Relaxed surfaces of PbHgAg23P7O32 (P1)

Miller indices refer to the conventional cell with roughly a = 10.5 Å, b = 10.5 Å, c = 10.5 Å, alpha = 109.7°, beta = 109.8°, gamma = 108.9°. A slab's termination, or an adsorbate's site, needn't be the most stable one. Unless it was free, the lattice is the bulk crystal's, which may come from another functional.

A (1-11) slab (46 Ag, 2 Hg, 64 O, 14 P and 2 Pb atoms), relaxed in r2SCAN with the first 50 atoms held:
128
Lattice="12.1001 0 0 0.0648 12.2079 0 0 0 26.1779" pbc="T T F"
O 2.003 1.837 10.859
O 8.065 2.315 11.013
O 9.7 4.252 10.977
O 4.213 9.892 10.98
O 2.439 8.077 11.081
Ag 7.865 6.309 11.462
P 9.379 9.379 11.466
Ag 8.031 0.153 11.58
P 2.895 2.856 11.6
Hg 4.812 5.959 11.645
Ag 4.929 12.171 11.64
Ag 1.676 5.997 11.734
Ag 10.77 6.244 11.72
Ag 10.998 0.272 11.823
P 8.848 3.323 11.889
P 3.33 9.03 11.914
Ag 1.966 12.042 11.852
O 10.335 8.501 12.32
O 8.563 10.307 12.42
O 3.895 2.099 12.514
O 1.992 3.775 12.49
O 7.839 4.188 12.687
O 2.39 9.995 12.742
Ag 0.255 9.262 12.798
O 9.781 2.57 12.873
Ag 5.959 2.891 12.895
Ag 11.992 2.977 12.925
O 4.192 8.233 12.902
Ag 6.395 9.326 13.253
O 4.811 5.11 13.485
O 7.366 7.32 13.503
O 11.303 11.482 13.721
O 7.09 0.78 13.834
O 11.263 5.247 13.81
O 1.026 6.967 13.845
O 5.274 11.304 13.764
O 0.816 1.129 14.23
Ag 9.308 7.492 14.51
Ag 3.044 1.152 14.618
Ag 2.88 4.295 14.577
Ag 9.085 10.35 14.593
P 0.082 6.105 14.718
Pb 6.214 6.101 14.736
P 6.165 12.181 14.685
P 12.036 0.012 14.81
Ag 3.221 10.341 14.843
Ag 8.928 1.816 14.87
Ag 9.316 4.661 14.873
Ag 2.999 7.35 14.909
O 5.174 0.945 15.491
Ag 0.414 3.272 7.494
O 1.402 1.451 7.559
O 10.999 10.875 7.682
O 11.229 4.982 7.764
O 5.078 5.407 7.821
O 5.228 11.514 7.807
O 7.108 1.02 7.892
O 1.329 6.233 7.962
O 6.918 7.219 8.11
Pb 0.121 0.059 8.453
Ag 9.041 7.424 8.514
Ag 2.999 4.725 8.584
P 12.054 6.002 8.611
Ag 9.105 10.956 8.571
P 6.17 0.076 8.652
Ag 3.304 1.611 8.682
Ag 9.125 4.601 8.728
P 6.034 6.141 8.726
O 11.236 7.317 8.723
Ag 3.382 10.982 8.766
Ag 9.004 1.45 8.904
Ag 2.777 7.762 8.881
Ag 0.197 9.173 9.27
O 6.955 5.13 9.523
O 7.12 11.274 9.48
O 1.422 10.965 9.592
O 5.34 0.965 9.683
Ag 6.033 3.105 9.71
O 10.988 1.199 9.808
O 5.134 6.908 9.839
O 0.15 5.4 10.039
Ag 11.825 3.189 10.157
Ag 6.243 9.178 10.211
O 10.22 10.234 10.517
O 3.657 3.732 10.574
O 8.397 8.458 10.698
O 11.302 7.108 15.546
O 0.877 11.19 15.58
O 0.82 5.152 15.681
Ag 12.125 9.175 15.71
O 6.885 11.253 15.697
O 11.037 0.715 15.776
Ag 6.143 2.895 15.794
O 7.29 4.701 15.806
Ag 5.949 9.242 16.042
O 5.009 7.206 16.052
Ag 11.956 2.908 16.181
O 3.648 3.154 16.267
O 8.188 7.727 16.847
O 9.342 9.986 16.772
O 3.73 10.264 17.026
O 2.019 8.372 17.112
Ag 8.728 12.056 17.105
O 8.398 2.015 17.155
O 10.057 3.936 17.333
Ag 1.961 6.19 17.473
Ag 4.219 0.114 17.573
O 1.729 2.278 17.685
P 3.091 3.005 17.696
Ag 10.474 6.085 17.656
P 8.894 8.816 17.712
Ag 4.701 5.814 17.77
Ag 7.654 5.868 17.897
Ag 1.476 0.097 17.952
P 2.877 9.338 17.974
P 9.108 3.003 18.14
O 10.21 8.24 18.317
O 3.008 4.394 18.38
O 4.131 2.135 18.501
Ag 11.784 9.859 18.51
Hg 10.93 0.319 18.732
Ag 6.014 3.12 18.652
O 7.985 3.885 18.809
Ag 5.904 8.833 18.833
O 7.94 9.332 18.792
O 1.91 10.251 18.782
O 3.823 8.558 18.893
O 9.842 2.239 19.233

A (1-11) slab (46 Ag, 2 Hg, 64 O, 14 P and 2 Pb atoms), relaxed in r2SCAN with the first 50 atoms held:
128
Lattice="12.1001 0 0 0.0648 12.2079 0 0 0 26.1779" pbc="T T F"
O 2.003 1.837 10.859
O 8.065 2.315 11.013
O 9.7 4.252 10.977
O 4.213 9.892 10.98
O 2.439 8.077 11.081
Ag 7.865 6.309 11.462
P 9.379 9.379 11.466
Ag 8.031 0.153 11.58
P 2.895 2.856 11.6
Hg 4.812 5.959 11.645
Ag 4.929 12.171 11.64
Ag 1.676 5.997 11.734
Ag 10.77 6.244 11.72
Ag 10.998 0.272 11.823
P 8.848 3.323 11.889
P 3.33 9.03 11.914
Ag 1.966 12.042 11.852
O 10.335 8.501 12.32
O 8.563 10.307 12.42
O 3.895 2.099 12.514
O 1.992 3.775 12.49
O 7.839 4.188 12.687
O 2.39 9.995 12.742
Ag 0.255 9.262 12.798
O 9.781 2.57 12.873
Ag 5.959 2.891 12.895
Ag 11.992 2.977 12.925
O 4.192 8.233 12.902
Ag 6.395 9.326 13.253
O 4.811 5.11 13.485
O 7.366 7.32 13.503
O 11.303 11.482 13.721
O 7.09 0.78 13.834
O 11.263 5.247 13.81
O 1.026 6.967 13.845
O 5.274 11.304 13.764
O 0.816 1.129 14.23
Ag 9.308 7.492 14.51
Ag 3.044 1.152 14.618
Ag 2.88 4.295 14.577
Ag 9.085 10.35 14.593
P 0.082 6.105 14.718
Pb 6.214 6.101 14.736
P 6.165 12.181 14.685
P 12.036 0.012 14.81
Ag 3.221 10.341 14.843
Ag 8.928 1.816 14.87
Ag 9.316 4.661 14.873
Ag 2.999 7.35 14.909
O 5.174 0.945 15.491
Ag 0.406 3.267 7.492
O 1.394 1.445 7.555
O 11.001 10.858 7.681
O 11.226 4.98 7.762
O 5.079 5.389 7.823
O 5.221 11.516 7.813
O 7.095 1.029 7.895
O 1.325 6.233 7.958
O 6.912 7.21 8.109
Pb 0.111 0.055 8.448
Ag 9.036 7.418 8.513
Ag 2.994 4.725 8.584
P 12.051 5.999 8.61
Ag 9.097 10.94 8.572
P 6.163 0.082 8.657
Ag 3.292 1.607 8.68
Ag 9.122 4.591 8.729
P 6.028 6.133 8.728
O 11.232 7.313 8.724
Ag 3.378 10.986 8.777
Ag 9 1.448 8.897
Ag 2.762 7.758 8.884
Ag 0.181 9.176 9.262
O 6.95 5.128 9.533
O 7.111 11.286 9.49
O 1.415 10.957 9.589
O 5.325 0.974 9.681
Ag 6.039 3.103 9.716
O 10.984 1.193 9.806
O 5.122 6.902 9.833
O 0.151 5.398 10.037
Ag 11.824 3.184 10.158
Ag 6.246 9.172 10.224
O 10.224 10.234 10.52
O 3.657 3.731 10.574
O 8.397 8.46 10.696
O 11.3 7.106 15.544
O 0.878 11.19 15.579
O 0.821 5.152 15.679
Ag 12.12 9.175 15.723
O 6.889 11.254 15.694
O 11.037 0.715 15.774
Ag 6.156 2.887 15.795
O 7.294 4.7 15.801
O 5.012 7.213 16.045
Ag 5.951 9.246 16.037
Ag 11.96 2.903 16.196
O 3.685 3.183 16.263
O 8.2 7.731 16.834
O 9.355 9.987 16.769
O 3.743 10.261 17.025
O 2.027 8.372 17.094
Ag 8.752 12.064 17.105
O 8.406 2.025 17.158
O 10.065 3.945 17.332
Ag 1.97 6.188 17.466
Ag 4.206 0.116 17.582
O 1.753 2.291 17.655
P 3.111 3.022 17.686
Ag 10.488 6.086 17.673
P 8.907 8.815 17.706
Ag 4.711 5.883 17.828
Ag 1.451 0.09 17.914
Ag 7.663 5.881 17.889
P 2.887 9.328 17.966
P 9.113 3.015 18.142
O 10.221 8.238 18.311
O 3.023 4.406 18.378
O 4.144 2.146 18.493
Ag 11.785 9.886 18.524
Ag 6.02 3.138 18.651
Hg 10.932 0.328 18.783
O 7.989 3.904 18.804
Ag 5.918 8.807 18.822
O 7.949 9.324 18.786
O 1.932 10.233 18.787
O 3.837 8.525 18.867
O 9.843 2.26 19.241

A (001) slab (46 Ag, 2 Hg, 64 O, 14 P and 2 Pb atoms), relaxed in r2SCAN with the first 65 atoms held:
128
Lattice="10.4995 0 0 -3.3726 9.9118 0 0 0 32.2694" pbc="T T F"
Ag -2.469 7.497 11.673
O 0.958 1.587 12.245
O 6.672 1.852 12.243
Ag -0.785 4.231 12.202
O -0.396 6.742 12.301
Ag 3.147 9.147 12.347
Ag 2.682 5.469 12.616
O 4.705 6.582 12.688
Ag 9.664 0.409 12.881
O 3.177 2.358 13.234
P 1.637 2.36 13.397
O 1.138 3.844 13.381
O 6.163 3.966 13.518
O -0.342 8.948 13.539
P 6.933 2.578 13.574
P 0.109 7.441 13.59
O 1.656 7.397 13.64
O 8.422 2.889 13.785
O 4.834 8.85 13.818
P 5.292 7.338 13.903
O 6.838 7.294 13.867
Ag 4.574 0.489 14.343
O 1.247 1.714 14.754
O 6.369 1.768 14.76
Hg 4.516 4.123 14.776
O -0.505 6.787 14.837
Ag -2.306 9.13 14.832
Ag 7.904 5.548 14.863
O 4.757 6.747 15.214
Ag 0.75 4.769 15.48
Ag 9.495 2.161 15.638
Ag 2.401 7.345 15.788
Ag 4.304 9.662 15.887
O 2.963 4.194 16.076
Ag 2.676 1.676 16.482
O 8.576 4.296 16.639
O 6.667 9.164 16.578
O 1.264 9.481 16.649
Ag 6.582 3.089 16.81
Ag 6.458 6.885 17.02
Ag -0.338 7.97 17.034
O 4.631 1.88 17.663
O 0.265 4.941 17.726
P 5.168 0.434 17.819
O 6.724 0.466 17.776
O -0.4 1.486 17.764
Pb 3.627 4.947 17.949
P -1.265 4.973 17.874
O 5.708 4.96 17.892
O 2.945 6.936 17.931
P -3.34 9.896 17.856
O -1.745 6.455 17.965
O -1.812 9.797 17.954
Ag 4.566 8.192 18.716
Ag 1.138 2.769 18.783
Ag 8.068 1.959 19.051
O 6.479 9.273 19.108
O 8.784 4.221 19.157
O 1.33 9.76 19.177
Ag 1.3 6.959 19.308
O 2.834 3.905 19.55
Ag 7.83 7.177 19.868
Ag 2.624 0.409 19.984
Ag 6.346 4.725 19.978
Ag 4.498 2.567 20.25
Ag 1.055 4.124 7.822
O 7.945 4.671 7.951
O 1.522 8.957 8.224
Ag 9.027 2.867 8.265
O 3.253 3.915 8.262
Ag -0.363 8.076 8.542
Ag 2.836 1.784 8.652
O -0.287 5.645 8.664
Pb 6.921 9.291 8.736
O -2.286 7.044 8.807
Ag 6.38 3.17 8.91
P -1.817 5.587 8.975
O -1.387 9.853 9.194
O 3.728 9.586 9.347
O 5.177 1.31 9.356
O 3.428 6.199 9.376
P 2.206 9.701 9.383
O 9.85 1.443 9.472
P 3.441 4.685 9.607
Ag 0.793 2.798 10.224
O 4.734 4.176 10.268
Ag 4.817 7.58 10.267
O 8.427 5.067 10.412
Ag 1.232 6.761 10.49
O 2.236 4.373 10.563
Ag 8.153 1.5 10.735
O 1.645 9.115 10.734
O 6.502 8.733 10.842
Ag -0.853 9.707 11.341
Ag 4.293 1.999 11.36
Ag 6.337 5.353 11.403
O 4.329 6.284 20.747
Ag 2.843 9.189 20.718
O -0.197 6.979 20.831
Ag -0.442 4.133 20.895
O 1.23 1.688 21.243
O 8.403 2.179 21.328
Ag 2.381 5.273 21.357
Ag 9.817 0.275 21.485
O 5.963 1.566 21.514
O 6.609 6.957 21.691
P 5.096 7.096 21.806
O 4.685 8.586 21.773
O 6.705 3.888 22.103
O -1.381 8.756 22.084
P 7.132 2.361 22.172
P -0.326 7.592 22.233
O 1.027 3.928 22.451
P 1.476 2.436 22.6
Ag 4.056 0.596 22.711
O 0.984 8.318 22.684
Ag 4.485 4.102 22.829
Ag 8.216 5.258 22.793
O 3.012 2.479 22.904
O 4.679 6.484 23.235
O -0.734 6.599 23.303
Ag 2.637 7.224 23.381
O 7.297 1.979 23.629
O 0.714 1.748 23.709
Hg -2.459 9.143 23.81
Ag 8.892 0.842 24.398
Ag 5.588 7.838 24.634
O 6.81 9.343 25.391

A (100) slab (46 Ag, 2 Hg, 64 O, 14 P and 2 Pb atoms), relaxed in r2SCAN with the first 66 atoms held:
128
Lattice="10.4995 0 0 3.5331 9.8934 0 0 0 31.4696" pbc="T T F"
Ag 4.6 4.695 11.325
Ag 6.568 2.208 11.416
Ag 11.739 9.626 11.672
O 4.491 8.118 12.09
Ag 7.769 9.249 12.141
O 3.073 3.198 12.224
Ag 8.107 5.753 12.182
Ag 11.21 4.046 12.312
O 10.205 8.252 12.318
Ag 0.972 0.86 12.447
O 8.17 3.295 12.535
P 5.17 7.505 13.333
O 6.71 7.645 13.251
O 4.78 6.007 13.45
O 5.093 2.32 13.459
P 3.565 2.455 13.495
O 9.902 6.028 13.499
O 2.885 1.06 13.579
P 10.466 7.46 13.611
P 8.701 2.711 13.867
O 10.257 2.764 13.874
O 8.235 1.242 14.036
O 11.955 7.432 13.986
Ag 6.209 4.489 14.278
Ag 2.529 5.463 14.277
Ag 13.248 9.473 14.36
O 4.671 8.258 14.612
O 3.133 3.283 14.752
O 9.696 8.201 14.786
Ag 6.157 0.822 14.924
O 8.164 3.567 15.043
Hg 8.049 7.189 15.549
Ag 6.215 9.731 15.64
Ag 10.115 4.909 15.666
Ag 1.102 2.403 15.803
O 6.497 6.096 16.258
Ag 4.671 3.04 16.372
Ag 4.283 6.899 16.46
O 4.705 0.33 16.64
O 10.104 0.745 16.586
O 12.109 5.659 16.628
Ag 11.437 7.823 16.828
Ag 8.031 1.666 16.928
O 6.367 2.94 17.739
O 3.798 5.038 17.728
O 1.817 3.438 17.818
Pb 7.16 4.847 17.845
P 2.268 4.925 17.83
O 9.241 4.904 17.827
O 10.371 9.556 17.845
O 5.189 9.804 17.822
P 3.642 9.87 17.835
O 3.028 8.463 17.889
P 8.825 9.547 17.902
O 8.29 8.115 18.043
Ag 3.147 1.904 18.694
Ag 9.879 2.978 18.663
Ag 5.934 7.917 18.847
O 10.157 0.771 19.116
Ag 9.991 6.619 19.062
O 4.834 0.481 19.169
O 12.288 5.585 19.16
O 6.478 5.854 19.56
Ag 11.727 9.635 19.919
Ag 6.292 2.025 19.978
Ag 3.195 7.148 20.01
O 9.428 1.02 7.492
Ag 6.733 8.579 7.741
O 6.561 5.818 8.04
O 4.866 0.657 8.116
O 11.671 5.604 8.17
Ag 7.84 2.059 8.286
Ag 4.638 6.71 8.37
Ag 11.451 7.751 8.362
Ag 4.265 2.75 8.508
O 3.106 7.998 8.942
Pb 10.517 0.179 8.964
O 10.615 9.673 9.047
O 6.487 3.516 9.112
O 3.305 4.641 9.177
P 7.056 4.965 9.216
O 2.071 0.043 9.27
P 1.744 4.736 9.285
O 8.589 4.89 9.314
O 8.495 8.341 9.35
P 9.082 9.779 9.26
O 11.662 3.319 9.357
Ag 9.821 6.671 10.217
Ag 9.455 3.033 10.271
Ag 6.115 7.945 10.35
Ag 2.687 1.731 10.492
O 5.265 0.62 10.616
O 6.522 5.595 10.565
O 11.88 5.449 10.674
O 9.878 0.893 10.916
Ag 2.751 7.101 11.187
Ag 4.808 4.673 20.207
O 8.141 3.098 20.526
Ag 11.436 4.251 20.683
O 10.341 8.088 20.724
Ag 1.192 0.764 20.835
O 3.303 3.277 20.847
Ag 7.714 9.066 20.961
Ag 8.048 6.107 21.07
O 4.71 8.208 21.141
O 10.352 2.689 21.722
P 8.799 2.592 21.829
O 3.044 1.133 22.127
O 8.436 1.105 22.064
P 3.594 2.584 22.211
O 12.195 7.212 22.222
P 10.679 7.556 22.158
O 5.128 2.502 22.426
O 9.832 6.268 22.35
P 5.258 7.59 22.475
O 6.777 7.8 22.522
O 4.901 6.082 22.558
Ag 6.036 0.597 22.689
Ag 6.444 4.542 22.75
Ag 2.56 5.389 22.879
Ag 13.246 9.428 22.867
O 8.344 3.466 23.026
O 10.378 8.62 23.203
O 2.913 3.34 23.361
Ag 10.494 4.488 23.529
O 4.534 8.311 23.651
Ag 1.723 0.534 23.834
Hg 10.433 2.174 25.065

A (01-1) slab (46 Ag, 2 Hg, 64 O, 14 P and 2 Pb atoms), relaxed in r2SCAN with the first 62 atoms held:
128
Lattice="10.5502 0 0 -3.5314 9.8563 0 0 0 31.3594" pbc="T T F"
O 0.604 1.039 11.575
O 4.014 5.562 12.024
O 5.68 0.738 12.086
Ag 1.109 3.135 12.211
O -0.978 5.191 12.162
Ag 4.013 8.02 12.164
Ag 7.553 1.936 12.373
Ag 0.57 6.803 12.412
O -0.049 9.835 13.079
Pb 0.065 0.069 13.321
O 7.363 4.657 13.306
P 3.519 4.937 13.336
O -2.775 7.94 13.325
O 2.001 8.362 13.282
P 1.483 9.84 13.269
O 9.276 3.018 13.433
O 4.035 3.452 13.412
P 8.903 4.522 13.391
O 1.969 4.912 13.378
O 4.979 9.702 13.513
Ag 6.041 6.721 14.076
Ag 2.535 2.108 14.459
O 5.406 0.653 14.61
O 4.066 5.706 14.563
Ag -0.991 7.87 14.604
Ag 5.9 3.188 14.673
O -1.137 5.205 14.693
O 0.733 1.008 15.055
Hg 7.949 0.247 15.419
Ag 2.672 7.497 15.382
Ag 1.063 4.952 15.565
Ag -0.732 2.664 15.794
O 6.095 8.148 16.124
Ag 7.864 5.696 16.226
O 7.455 3.072 16.286
O 0.489 7.969 16.272
Ag 4.109 0.714 16.41
Ag -2.343 9.348 16.643
O 2.461 3.422 16.726
Ag 4.348 4.558 16.921
O 3.945 7.526 17.309
O 7.413 0.776 17.355
P 5.491 7.52 17.387
O 5.979 6.019 17.476
P 7.066 2.311 17.57
P -0.002 7.399 17.632
O 0.485 5.915 17.743
O -1.555 7.411 17.67
O 5.552 2.409 17.826
O 0.378 2.53 17.847
O 2.536 1.193 17.925
P 1.926 2.629 17.951
Ag 9.846 0.653 18.541
Ag -1.131 4.451 18.509
O 5.966 8.264 18.657
O 7.891 2.804 18.768
Ag 2.443 5.852 18.844
O 0.551 8.22 18.805
Ag 2.811 8.866 18.797
O 2.312 3.323 19.267
Ag 6.408 5.192 19.549
Ag -2.47 7.639 19.79
Ag 2.654 8.234 7.475
O 2.711 3.393 7.745
O 0.44 8.434 7.773
Ag 4.549 0.731 8.027
O 5.666 2.55 8.271
Ag 4.349 4.591 8.34
O 5.965 8.506 8.264
O 7.982 3.589 8.421
Ag -2.86 9.654 8.564
Ag 8.16 5.67 8.736
O 2.31 1.151 8.831
O 0.445 2.83 8.808
P 1.965 2.695 8.875
O 5.835 6.041 8.86
O 0.696 6.203 9.012
P 6.969 2.674 9.098
P 0.134 7.623 9.062
O 7.594 1.248 9.239
O 3.832 7.5 9.174
P 5.388 7.493 9.24
O -1.435 7.566 9.188
Ag 2.685 9.511 10.053
Ag -0.52 4.214 10.179
Ag 9.474 1.242 10.25
O 2.493 3.245 10.251
Ag 2.463 5.735 10.304
O 0.68 8.367 10.316
O 6.628 3.2 10.526
O 5.812 7.768 10.711
Ag 2.762 0.311 10.946
Ag 4.465 2.607 11.068
Ag 6.401 5.435 11.336
Ag -2.172 7.578 11.268
Ag 2.904 0.107 19.95
Ag 4.723 2.746 19.881
O 4.13 5.851 20.275
O 5.675 0.501 20.468
O 0.667 0.741 20.568
Ag 8.146 1.498 20.609
Ag 0.58 3.331 20.634
O -1.414 5.644 20.593
Ag 4.784 7.972 20.775
Ag 0.739 6.437 20.988
O 2.342 8.058 21.499
O 7.075 4.54 21.597
P 1.896 9.518 21.747
P 8.58 4.885 21.847
O 9.183 0.005 21.895
P 0.182 0.103 21.891
O 4.281 3.109 22.048
O -1.218 3.535 21.977
O -2.781 8.497 21.966
O 0.373 9.523 22.093
Pb 3.672 5.112 22.202
Ag 2.715 1.728 22.473
Ag 6.442 2.512 22.518
O 1.654 5.094 22.762
O 6.252 0.27 22.922
Ag 6.462 6.963 22.897
Ag -0.756 7.76 22.975
O 0.712 0.9 23.102
O -1.85 5.779 23.088
Ag 0.671 3.24 23.41
Ag 3.9 8.327 23.595
O 4.607 6.276 23.683
Hg 1.484 6.982 24.412
